Relaxed surfaces of ScCoC2 (P4/nmm)

Miller indices refer to the conventional cell with roughly a = 3.3 Å, c = 7.2 Å. A slab's termination, or an adsorbate's site, needn't be the most stable one. Unless it was free, the lattice is the bulk crystal's, which may come from another functional.

A (001) slab with CoSc beyond the crystal's formula (6 C, 4 Co and 4 Sc atoms), relaxed in r2SCAN:
14
Lattice="3.3389 0 0 0 3.3389 0 0 0 27.0352" pbc="T T F"
Sc 0.835 0.835 7.918
C 2.504 2.504 8.839
Co 2.504 0.835 9.895
Co 0.835 2.504 9.895
C 0.835 0.835 11.082
Sc 2.504 2.504 12.369
C 0.835 0.835 12.463
C 2.504 2.504 14.572
Sc 0.835 0.835 14.666
C 2.504 2.504 15.953
Co 2.504 0.835 17.141
Co 0.835 2.504 17.141
C 0.835 0.835 18.197
Sc 2.504 2.504 19.117

A (001) slab with Co2 beyond the crystal's formula (12 C, 8 Co and 6 Sc atoms), relaxed in r2SCAN:
26
Lattice="3.3389 0 0 0 6.6778 0 0 0 27.0352" pbc="T T F"
Sc 0.835 2.485 7.978
C 2.504 0.923 8.993
C 2.504 4.047 8.993
Co 2.504 5.825 9.778
Co 0.835 0.822 9.904
Co 0.835 4.15 9.906
Co 2.504 2.483 10.074
C 0.835 5.826 10.955
C 0.835 2.489 11.098
Sc 2.504 0.83 12.429
Sc 2.504 4.175 12.382
C 0.835 5.851 12.364
C 0.835 2.49 12.491
C 2.504 4.187 14.544
Sc 0.835 5.848 14.606
C 2.504 0.827 14.671
Sc 0.835 2.503 14.653
C 2.504 4.188 15.937
C 2.504 0.852 16.081
Co 0.835 4.195 16.961
Co 2.504 2.528 17.129
Co 2.504 5.856 17.131
Co 0.835 0.852 17.257
C 0.835 2.631 18.043
C 0.835 5.755 18.042
Sc 2.504 4.193 19.057

A (001) slab with CoSc beyond the crystal's formula (14 C, 8 Co and 8 Sc atoms), relaxed in r2SCAN:
30
Lattice="3.3389 0 0 0 6.6778 0 0 0 27.0465" pbc="T T F"
C 2.504 0.831 7.436
Sc 0.835 2.4 7.733
Sc 0.835 5.938 7.734
C 2.504 4.168 8.837
C 2.504 0.828 8.897
Co 0.835 4.167 9.849
Co 2.504 2.522 9.919
Co 2.504 5.813 9.921
Co 0.835 0.83 9.999
C 0.835 2.52 11.038
C 0.835 5.817 11.038
Sc 2.504 0.836 12.412
C 0.835 2.509 12.439
Sc 2.504 4.169 12.4
C 0.835 5.833 12.439
C 2.504 0.845 14.608
Sc 0.835 2.508 14.646
C 2.504 4.169 14.607
Sc 0.835 5.842 14.634
C 2.504 0.861 16.009
C 2.504 4.158 16.008
Co 2.504 5.848 17.048
Co 0.835 0.865 17.126
Co 0.835 4.155 17.128
Co 2.504 2.51 17.198
C 0.835 5.85 18.149
C 0.835 2.51 18.209
Sc 2.504 0.74 19.312
Sc 2.504 4.278 19.314
C 0.835 5.847 19.611

A (001) slab (8 C, 4 Co and 4 Sc atoms), relaxed in r2SCAN:
16
Lattice="3.3389 0 0 0 3.3389 0 0 0 27.0465" pbc="T T F"
C 2.504 2.504 7.419
Sc 0.835 0.835 7.557
C 2.504 2.504 8.84
Co 2.504 0.835 9.937
Co 0.835 2.504 9.937
C 0.835 0.835 11.015
C 0.835 0.835 12.425
Sc 2.504 2.504 12.418
Sc 0.835 0.835 14.629
C 2.504 2.504 14.622
C 2.504 2.504 16.032
Co 2.504 0.835 17.11
Co 0.835 2.504 17.11
C 0.835 0.835 18.206
Sc 2.504 2.504 19.489
C 0.835 0.835 19.628

A (001) slab with C2Sc4 beyond the crystal's formula (18 C, 8 Co and 12 Sc atoms), relaxed in r2SCAN:
38
Lattice="3.3389 0 0 0 6.6778 0 0 0 31.4561" pbc="T T F"
C 0.835 2.504 7.423
Sc 2.504 1.024 7.469
Sc 2.504 3.984 7.469
C 2.504 0.815 9.622
C 2.504 4.193 9.622
Sc 0.835 2.504 9.701
Sc 0.835 5.843 9.818
C 2.504 0.826 11.051
C 2.504 4.181 11.051
Co 0.835 0.831 12.14
Co 2.504 2.504 12.13
Co 0.835 4.176 12.14
Co 2.504 5.842 12.154
C 0.835 2.504 13.215
C 0.835 5.843 13.226
Sc 2.504 0.837 14.621
C 0.835 2.505 14.626
Sc 2.504 4.171 14.625
C 0.835 5.842 14.634
C 2.504 0.835 16.822
Sc 0.835 2.507 16.831
C 2.504 4.173 16.83
Sc 0.835 5.841 16.835
C 2.504 0.835 18.23
C 2.504 4.174 18.241
Co 0.835 0.835 19.302
Co 2.504 2.502 19.316
Co 0.835 4.174 19.326
Co 2.504 5.847 19.316
C 0.835 2.497 20.405
C 0.835 5.851 20.406
Sc 2.504 0.835 21.638
C 0.835 2.485 21.834
Sc 2.504 4.174 21.756
C 0.835 5.863 21.834
Sc 0.835 2.694 23.987
C 2.504 4.174 24.033
Sc 0.835 5.654 23.987

A (001) slab with C6Sc4 beyond the crystal's formula (14 C, 4 Co and 8 Sc atoms), relaxed in r2SCAN:
26
Lattice="3.3389 0 0 0 6.6778 0 0 0 27.0965" pbc="T T F"
C 0.835 2.186 7.683
Sc 2.504 0.62 8.748
Sc 2.504 4.277 8.831
C 0.835 2.517 8.9
C 0.835 5.772 8.854
C 2.504 0.842 11.029
Sc 0.835 5.843 11.037
C 2.504 4.154 11.059
Sc 0.835 2.501 11.172
C 2.504 0.841 12.446
C 2.504 4.169 12.466
Co 2.504 2.502 13.548
Co 0.835 4.176 13.548
Co 2.504 5.844 13.54
Co 0.835 0.833 13.556
C 0.835 2.508 14.631
C 0.835 5.837 14.651
Sc 2.504 4.177 15.925
C 0.835 2.524 16.037
Sc 2.504 0.834 16.06
C 0.835 5.835 16.068
C 2.504 0.906 18.243
C 2.504 4.161 18.197
Sc 0.835 2.401 18.265
Sc 0.835 6.058 18.349
C 2.504 4.492 19.414
